Relaxed structures from a DFT study of a free-standing (111) film of 5 cation layers cut from polar orthorhombic (Pca21) ZrO2; polar axis c, with 1 HF taken up on each face per 46 Å² cell

They can include metastable forms, forms that only their symmetry keeps from distorting, and reference structures, such as a clean host or a free molecule. Many lattices were held, and may come from another functional. Learned potentials proposed many of the starting structures, and made any amorphous part.

A film (2 F, 2 H, 40 O and 20 Zr atoms), relaxed in r2SCAN+rVV10:
64
Lattice="7.1749 0 0 3.5716 6.3778 0 0 0 29.7" pbc="T T F"
F 5.284 1 7.023
H 8.799 5.812 7.047
O 8.85 4.96 7.544
O 4.702 6.246 7.923
O 3.463 2.696 8.098
O 7.137 2.55 8.392
Zr 1.811 1.597 8.721
Zr 3.482 4.875 8.738
Zr 5.207 1.836 8.842
Zr 7.324 4.57 9.008
O 3.561 0.273 9.335
O 5.309 4.049 9.426
O 9.024 3.725 9.723
O 6.375 0.129 9.846
O 1.584 1.378 10.741
O 4.638 2.063 10.843
O 7.19 4.637 11.109
Zr 3.502 0.438 11.577
O 3.431 4.517 11.607
Zr 8.88 3.337 11.824
Zr 5.382 3.735 11.772
Zr 7.135 0.255 11.86
O 6.985 2.302 12.398
O 5.419 5.816 12.47
O 5.184 0.062 12.581
O 2.906 2.04 12.881
O 8.311 4.047 13.692
O 5.141 3.512 13.775
O 7.204 0.212 14.072
Zr 7.049 2.47 14.603
O 3.382 0.113 14.722
Zr 8.94 5.725 14.741
Zr 5.238 5.417 14.791
Zr 3.567 2.267 14.874
O 5.417 1.456 15.416
O 3.353 4.29 15.433
O 1.58 2.042 15.53
O 6.537 4.066 15.844
O 4.712 6.008 16.69
O 8.747 5.564 16.784
O 3.592 2.221 17.067
Zr 3.433 4.475 17.613
Zr 1.764 1.328 17.661
O 6.961 2.101 17.657
Zr 5.219 1.083 17.854
Zr 7.097 4.293 17.852
O 8.949 3.457 18.409
O 6.929 6.289 18.41
O 5.152 4.003 18.514
O 10.131 6.094 18.861
O 1.624 1.185 19.684
O 4.675 1.656 19.737
O 7.169 4.276 20.097
Zr 3.416 0.063 20.625
Zr 8.745 2.975 20.611
O 3.268 4.056 20.648
Zr 5.308 3.402 20.808
Zr 10.562 6.335 20.837
O 6.96 2.002 21.3
O 5.242 5.506 21.308
O 8.705 6.015 21.537
O 2.726 1.659 21.914
H 3.391 2.071 22.497
F 4.847 3.023 22.677

A film (2 F, 2 H, 40 O and 20 Zr atoms), relaxed in r2SCAN+rVV10:
64
Lattice="7.1749 0 0 3.5716 6.3778 0 0 0 30.4" pbc="T T F"
F 6.474 4.788 6.991
H 5.17 5.836 7.2
O 4.539 6.31 7.78
O 3.473 2.395 8.126
O 8.829 5.831 8.088
O 6.944 2.432 8.47
Zr 5.154 1.387 8.835
Zr 7.166 4.588 8.835
Zr 1.73 1.604 8.867
Zr 3.353 4.879 9.064
O 3.284 0.205 9.563
O 8.921 3.675 9.555
O 5.22 4.286 9.564
O 6.703 0.25 9.997
O 4.75 1.951 10.786
O 1.602 1.527 10.912
O 7.19 4.562 11.176
O 3.385 4.488 11.439
Zr 3.463 0.43 11.686
Zr 5.375 3.691 11.741
Zr 8.833 3.411 11.869
Zr 7.17 0.306 11.994
O 6.955 2.301 12.531
O 5.375 5.797 12.499
O 8.781 6.344 12.597
O 2.996 2.098 12.912
O 5.124 3.569 13.816
O 8.367 4.008 13.786
O 7.191 0.204 14.174
O 3.386 0.106 14.68
Zr 7.039 2.484 14.694
Zr 8.922 5.73 14.783
Zr 3.535 2.286 14.918
Zr 5.233 5.431 14.875
O 5.387 1.472 15.463
O 3.345 4.298 15.52
O 1.576 2.008 15.59
O 6.548 4.086 15.91
O 8.723 5.599 16.839
O 4.744 6.015 16.787
O 3.586 2.194 17.138
Zr 3.434 4.475 17.646
O 6.938 2.106 17.72
Zr 5.204 1.079 17.867
Zr 1.742 1.365 17.858
Zr 7.145 4.293 17.899
O 8.958 3.486 18.341
O 6.875 6.27 18.508
O 5.157 3.954 18.601
O 10.181 6.088 18.912
O 4.643 1.605 19.751
O 1.602 1.297 19.91
O 7.19 4.231 20.123
Zr 5.314 3.373 20.637
Zr 3.404 0.038 20.664
O 3.329 3.967 20.761
Zr 10.587 6.35 20.87
Zr 8.699 3.13 21.144
O 6.726 1.973 21.386
O 5.256 5.459 21.386
O 8.732 5.894 21.504
F 3.001 1.578 22.01
O 8.326 3.507 23.019
H 8.616 4.337 23.409

A film (2 F, 2 H, 40 O and 20 Zr atoms), relaxed in r2SCAN+rVV10:
64
Lattice="7.1749 0 0 3.5716 6.3778 0 0 0 29.7" pbc="T T F"
F 6.64 4.694 6.978
H 5.177 5.774 7.101
O 4.617 6.118 7.814
O 3.392 2.311 8.297
O 8.805 5.866 8.283
O 6.913 2.342 8.43
Zr 5.138 1.419 8.912
Zr 7.067 4.566 8.884
Zr 1.579 1.495 9.034
Zr 3.337 4.742 9.089
O 8.779 3.658 9.566
O 5.173 3.962 9.573
O 3.147 0.101 9.77
O 7.093 0.201 9.947
O 5.078 1.63 10.937
O 1.616 1.646 11.105
O 3.331 4.401 11.283
O 6.995 4.414 11.342
Zr 5.168 3.538 11.844
Zr 3.354 0.34 11.862
Zr 8.743 3.531 11.935
Zr 6.974 0.367 11.969
O 5.143 5.829 12.492
O 8.747 5.904 12.5
O 3.413 2.247 12.788
O 6.902 2.257 12.775
O 5.168 3.723 13.953
O 8.741 3.726 13.974
O 3.364 0.084 14.254
O 6.973 0.114 14.276
Zr 3.386 2.451 14.841
Zr 5.152 5.586 14.831
Zr 6.944 2.43 14.869
Zr 8.736 5.63 14.853
O 1.591 1.579 15.427
O 5.154 1.563 15.435
O 3.377 4.318 15.738
O 6.946 4.33 15.73
O 5.107 5.791 16.927
O 8.784 5.803 16.906
O 6.962 2.143 17.18
O 3.373 2.219 17.218
Zr 1.594 1.309 17.717
Zr 5.147 1.328 17.846
Zr 3.389 4.504 17.839
Zr 6.962 4.525 17.775
O 5.216 3.634 18.355
O 8.722 3.644 18.41
O 3.425 0.027 18.6
O 6.878 0.039 18.756
O 1.714 1.466 19.746
O 4.948 1.573 19.931
O 3.393 4.087 20.123
O 6.996 4.389 20.131
Zr 8.732 3.302 20.604
Zr 3.391 0.176 20.669
Zr 6.954 0.251 20.781
Zr 5.284 3.484 20.815
O 5.126 5.706 21.271
O 7.035 2.181 21.415
O 8.777 5.741 21.398
O 2.847 1.932 21.879
H 3.399 2.275 22.599
F 4.869 3.353 22.722
